Relaxed point defects in Y5HfN6 (C2/m)

Each is one defect in a periodic cell, named by the atoms that it adds and removes. Nearby atoms may have rearranged, and its site needn't be the most stable one. Unless it was free, the lattice is the bulk crystal's, which may come from another functional.

One Hf vacancy (Hf4N30Y25), relaxed in r2SCAN:
59
Lattice="7.8721 0 -5.5621 -6.8872 5.1133 -5.563 13.7744 0 11.1261" pbc="T T T"
N 3.885 3.533 -7.043
Y 4.9 1.68 -5.58
Y 1.989 3.433 -5.545
Y 7.856 3.457 -5.497
N 5.824 3.274 -4.32
N 3.004 1.58 -4.081
N 8.881 1.639 -4.138
N 0.061 3.532 -4.077
Y 0.99 1.719 -2.777
Y 6.888 1.759 -2.781
Y -1.973 3.394 -2.786
Y 4.011 3.444 -2.777
Y 9.765 3.444 -2.785
Hf 9.856 0 -2.727
N 7.984 0 -1.452
N -1.045 1.582 -1.485
N 10.772 1.58 -1.48
N 1.905 3.461 -1.457
N 2.056 0 -1.432
N 4.895 1.639 -1.424
N 7.952 3.274 -1.241
Y 5.92 3.457 -0.064
Y 5.917 0 -0.003
Y 2.952 1.705 0
Y 8.876 1.68 0.018
Y 11.787 3.433 -0.017
Y 11.87 0 0.056
Y 14.743 1.656 0.066
N 12.711 1.839 1.243
N 15.84 0 1.295
N 3.847 0 1.433
N 15.768 3.475 1.425
N 9.789 0 1.515
N 6.948 1.582 1.486
N 3.998 3.461 1.458
N 9.891 3.533 1.482
Hf 7.878 0 2.801
Y 4.914 1.719 2.777
Y 10.898 1.67 2.786
Y 16.652 1.67 2.778
Y 7.877 3.394 2.786
Y 13.775 3.355 2.782
N 17.761 0 4.05
N 6.002 0 4.145
N 8.792 1.652 4.106
N 5.843 3.532 4.078
N 11.782 3.475 4.139
N 11.711 0 4.27
N 14.839 1.839 4.322
Y 15.68 0 5.508
Y 12.807 1.656 5.499
Y 9.839 0 5.563
Y 21.633 0 5.567
Y 9.839 3.409 5.563
N 13.676 0 6.982
N 19.566 0 7.016
N 10.886 1.652 7.021
Hf 11.8 0 8.326
Hf 17.694 0 8.292

One N vacancy (Hf5N29Y25), relaxed in r2SCAN:
59
Lattice="7.8721 0 -5.5621 -6.8872 5.1133 -5.563 13.7744 0 11.1261" pbc="T T T"
N 3.887 3.49 -7.009
N -4.818 5.113 -7.008
Y 4.922 1.704 -5.571
Y 1.968 3.406 -5.561
Y 7.873 3.416 -5.551
Y 4.922 5.104 -5.585
N 5.819 0.014 -4.11
N 2.99 1.61 -4.13
N 8.898 1.629 -4.106
N 0.053 3.492 -4.111
N 5.959 3.504 -4.104
N -3.05 5.112 -4.118
N 2.859 5.11 -4.122
Hf 9.841 0.003 -2.78
Y 0.981 1.709 -2.775
Y 6.861 1.659 -2.814
Y -1.97 3.407 -2.786
Y 3.946 3.411 -2.779
Y 9.897 3.405 -2.81
Hf 0.975 5.099 -2.767
N 7.968 0.003 -1.44
N -1.035 1.614 -1.45
N 4.881 1.627 -1.441
N 10.769 1.627 -1.447
N 1.922 3.493 -1.443
N -0.888 5.111 -1.443
N 5.032 5.11 -1.45
N 10.911 5.112 -1.439
Y 5.906 0.003 0.001
Y 2.947 1.692 -0.008
Y 5.856 3.408 0.04
Y 11.802 3.418 -0.005
Y 8.893 1.632 0.059
N 6.934 1.622 1.446
N 3.979 3.487 1.442
N 9.89 3.491 1.446
N 15.788 3.496 1.445
N 6.796 5.112 1.437
N 15.633 0.003 1.452
N 12.847 1.608 1.459
Hf 13.715 0.106 2.691
Y 4.928 1.695 2.787
Y 10.807 1.714 2.795
Y 16.722 1.699 2.784
Y 7.869 3.409 2.775
Y 13.779 3.425 2.785
Hf 10.818 5.104 2.797
N 8.808 1.619 4.118
N 14.705 1.607 4.107
N 5.854 3.495 4.115
N 11.758 3.497 4.116
Y 6.898 1.715 5.542
Y 9.833 0.007 5.558
Y 15.776 0.034 5.607
Y 12.794 1.69 5.557
Y 9.842 3.414 5.569
Y 6.895 5.11 5.555
N 10.872 1.619 7.009
Hf 11.817 0.014 8.356
